Relaxed surfaces of Ba2CaMoO6 (Fm-3m)

Miller indices refer to the conventional cell with roughly a = 8.4 Å. A slab's termination, or an adsorbate's site, needn't be the most stable one. Unless it was free, the lattice is the bulk crystal's, which may come from another functional.

A (110) slab (6 Ba, 3 Ca, 3 Mo and 18 O atoms), relaxed in r2SCAN:
30
Lattice="5.9331 0 0 0 8.3907 0 0 0 24.4481" pbc="T T F"
O 1.52 0 7.995
O 4.413 0 7.995
Mo 2.967 0 9.034
O 2.967 1.946 9.288
O 2.967 6.445 9.288
Ba 0 1.814 9.41
Ca 2.967 4.195 9.424
Ba 0 6.577 9.41
O 1.583 0 10.639
O 4.35 0 10.639
O 1.327 4.195 10.829
O 4.606 4.195 10.829
Ca 0 0 12.224
Ba 2.967 1.885 12.224
O 0 2.286 12.224
Mo 0 4.195 12.224
O 0 6.105 12.224
Ba 2.967 6.505 12.224
O 1.327 4.195 13.619
O 4.606 4.195 13.619
O 1.583 0 13.81
O 4.35 0 13.81
Ba 0 1.814 15.038
Ca 2.967 4.195 15.024
Ba 0 6.577 15.038
O 2.967 1.946 15.16
O 2.967 6.445 15.16
Mo 2.967 0 15.414
O 1.52 0 16.453
O 4.413 0 16.453

A (110) slab with CO added as an adsorbate (12 Ba, 1 C, 6 Ca, 6 Mo and 37 O atoms), relaxed in r2SCAN with the first 36 atoms held:
62
Lattice="5.9331 8.3907 0 -5.9331 8.3907 0 0 0 24.4481" pbc="T T F"
O -4.413 8.391 6.745
O -1.52 8.391 6.745
O 1.52 8.391 6.745
O 4.413 8.391 6.745
Mo -2.967 8.391 7.784
Mo 2.967 8.391 7.784
O -2.967 6.445 8.038
O 2.967 6.445 8.038
O -2.967 10.337 8.038
O 2.967 10.337 8.038
Ba 0 1.814 8.16
Ca -2.967 4.195 8.174
Ca 2.967 4.195 8.174
Ba 0 6.577 8.16
Ba 0 10.204 8.16
Ba 0 14.968 8.16
O -4.35 8.391 9.389
O -1.583 8.391 9.389
O 1.583 8.391 9.389
O 4.35 8.391 9.389
O -1.327 4.195 9.579
O 1.327 4.195 9.579
O -1.327 12.586 9.579
O 1.327 12.586 9.579
Ca 0 0 10.974
O 0 2.286 10.974
Mo 0 4.195 10.974
O 0 6.105 10.974
Ba -2.967 6.505 10.974
Ba 2.967 6.505 10.974
Ca 0 8.391 10.974
Ba -2.967 10.276 10.974
Ba 2.967 10.276 10.974
O 0 10.677 10.974
Mo 0 12.586 10.974
O 0 14.495 10.974
O -1.334 4.195 12.364
O 1.318 4.193 12.375
O -1.32 12.585 12.374
O 1.332 12.585 12.366
O -4.355 8.383 12.558
O -1.581 8.383 12.557
O 1.584 8.404 12.56
O 4.345 8.398 12.558
Ba 0.016 1.818 13.785
Ca -2.967 4.203 13.774
Ba 0.002 6.574 13.781
Ba -0.018 10.21 13.787
Ca -2.964 12.583 13.798
Ba 0 14.964 13.78
O -2.969 6.443 13.912
O 2.957 6.451 13.898
O -2.967 10.324 13.89
O 2.97 10.345 13.926
Mo -2.967 8.388 14.163
Mo 2.965 8.415 14.157
O -4.414 8.393 15.201
O -1.52 8.39 15.2
O 1.524 8.38 15.203
O 4.408 8.372 15.201
C 3.107 5.283 16.316
O 3.102 6.034 17.155

A (110) slab with CO added as an adsorbate (12 Ba, 1 C, 6 Ca, 6 Mo and 37 O atoms), relaxed in r2SCAN with the first 36 atoms held:
62
Lattice="5.9331 8.3907 0 -5.9331 8.3907 0 0 0 24.4481" pbc="T T F"
O -4.413 8.391 6.745
O -1.52 8.391 6.745
O 1.52 8.391 6.745
O 4.413 8.391 6.745
Mo -2.967 8.391 7.784
Mo 2.967 8.391 7.784
O -2.967 6.445 8.038
O 2.967 6.445 8.038
O -2.967 10.337 8.038
O 2.967 10.337 8.038
Ba 0 1.814 8.16
Ca -2.967 4.195 8.174
Ca 2.967 4.195 8.174
Ba 0 6.577 8.16
Ba 0 10.204 8.16
Ba 0 14.968 8.16
O -4.35 8.391 9.389
O -1.583 8.391 9.389
O 1.583 8.391 9.389
O 4.35 8.391 9.389
O -1.327 4.195 9.579
O 1.327 4.195 9.579
O -1.327 12.586 9.579
O 1.327 12.586 9.579
Ca 0 0 10.974
O 0 2.286 10.974
Mo 0 4.195 10.974
O 0 6.105 10.974
Ba -2.967 6.505 10.974
Ba 2.967 6.505 10.974
Ca 0 8.391 10.974
Ba -2.967 10.276 10.974
Ba 2.967 10.276 10.974
O 0 10.677 10.974
Mo 0 12.586 10.974
O 0 14.495 10.974
O -1.369 4.24 12.449
O -1.369 12.529 12.447
O 1.333 4.121 12.465
O -4.224 8.392 12.517
O 1.647 8.387 12.53
O 1.335 12.671 12.467
O 4.381 8.415 12.62
O -1.524 8.396 12.699
Ba 0.057 6.413 13.671
Ba 0.056 10.355 13.684
Ba -0.252 1.89 13.838
Ba -0.249 14.894 13.818
Ca -2.987 4.265 13.864
Ca -2.994 12.522 13.877
O 2.968 6.427 13.967
Mo -3.126 8.391 14.025
O 2.887 10.362 13.99
Mo 2.85 8.395 14.178
O -2.642 6.615 14.382
O -2.65 10.164 14.387
O -4.609 8.388 15.066
O 1.345 8.321 15.169
O 4.264 8.413 15.259
O 1.463 5.074 16.112
C 2.046 5.846 16.779
O 2.617 6.549 17.488

A (110) slab (12 Ba, 6 Ca, 6 Mo and 36 O atoms), relaxed in r2SCAN with the first 36 atoms held:
60
Lattice="5.9331 8.3907 0 -5.9331 8.3907 0 0 0 24.4481" pbc="T T F"
O -4.413 8.391 6.745
O -1.52 8.391 6.745
O 1.52 8.391 6.745
O 4.413 8.391 6.745
Mo -2.967 8.391 7.784
Mo 2.967 8.391 7.784
O -2.967 6.445 8.038
O 2.967 6.445 8.038
O -2.967 10.337 8.038
O 2.967 10.337 8.038
Ba 0 1.814 8.16
Ca -2.967 4.195 8.174
Ca 2.967 4.195 8.174
Ba 0 6.577 8.16
Ba 0 10.204 8.16
Ba 0 14.968 8.16
O -4.35 8.391 9.389
O -1.583 8.391 9.389
O 1.583 8.391 9.389
O 4.35 8.391 9.389
O -1.327 4.195 9.579
O 1.327 4.195 9.579
O -1.327 12.586 9.579
O 1.327 12.586 9.579
Ca 0 0 10.974
O 0 2.286 10.974
Mo 0 4.195 10.974
O 0 6.105 10.974
Ba -2.967 6.505 10.974
Ba 2.967 6.505 10.974
Ca 0 8.391 10.974
Ba -2.967 10.276 10.974
Ba 2.967 10.276 10.974
O 0 10.677 10.974
Mo 0 12.586 10.974
O 0 14.495 10.974
O -1.327 4.195 12.368
O 1.327 4.195 12.37
O -1.325 12.586 12.371
O 1.33 12.585 12.368
O -4.35 8.39 12.559
O -1.582 8.39 12.56
O 1.584 8.394 12.559
O 4.35 8.392 12.56
Ba 0.005 1.816 13.787
Ca -2.965 4.197 13.775
Ca 2.968 4.197 13.775
Ba 0.007 6.578 13.789
Ba 0 10.206 13.787
Ba 0 14.968 13.789
O -2.964 6.445 13.914
O 2.968 6.445 13.909
O -2.962 10.337 13.91
O 2.973 10.337 13.917
Mo -2.962 8.391 14.163
Mo 2.971 8.393 14.165
O -4.411 8.393 15.199
O -1.518 8.392 15.204
O 1.522 8.389 15.201
O 4.415 8.387 15.206

A (110) slab (12 Ba, 6 Ca, 6 Mo and 36 O atoms), relaxed in HSE06+D4 with the first 36 atoms held:
60
Lattice="5.9331 8.3907 0 -5.9331 8.3907 0 0 0 24.4481" pbc="T T F"
O -4.413 8.391 6.745
O -1.52 8.391 6.745
O 1.52 8.391 6.745
O 4.413 8.391 6.745
Mo -2.967 8.391 7.784
Mo 2.967 8.391 7.784
O -2.967 6.445 8.038
O 2.967 6.445 8.038
O -2.967 10.337 8.038
O 2.967 10.337 8.038
Ba 0 1.814 8.16
Ca -2.967 4.195 8.174
Ca 2.967 4.195 8.174
Ba 0 6.577 8.16
Ba 0 10.204 8.16
Ba 0 14.968 8.16
O -4.35 8.391 9.389
O -1.583 8.391 9.389
O 1.583 8.391 9.389
O 4.35 8.391 9.389
O -1.327 4.195 9.579
O 1.327 4.195 9.579
O -1.327 12.586 9.579
O 1.327 12.586 9.579
Ca 0 0 10.974
O 0 2.286 10.974
Mo 0 4.195 10.974
O 0 6.105 10.974
Ba -2.967 6.505 10.974
Ba 2.967 6.505 10.974
Ca 0 8.391 10.974
Ba -2.967 10.276 10.974
Ba 2.967 10.276 10.974
O 0 10.677 10.974
Mo 0 12.586 10.974
O 0 14.495 10.974
O -1.315 4.195 12.352
O 1.315 4.195 12.352
O -1.315 12.586 12.352
O 1.315 12.586 12.352
O -4.345 8.391 12.538
O -1.588 8.391 12.538
O 1.588 8.391 12.538
O 4.345 8.391 12.538
Ba 0 1.806 13.746
Ca -2.967 4.195 13.735
Ca 2.967 4.195 13.735
Ba 0 6.584 13.746
Ba 0 10.197 13.746
Ba 0 14.975 13.746
O -2.967 6.452 13.871
O 2.967 6.452 13.871
O -2.967 10.33 13.871
O 2.967 10.33 13.871
Mo -2.967 8.391 14.121
Mo 2.967 8.391 14.121
O -4.396 8.391 15.154
O -1.537 8.391 15.154
O 1.537 8.391 15.154
O 4.396 8.391 15.154
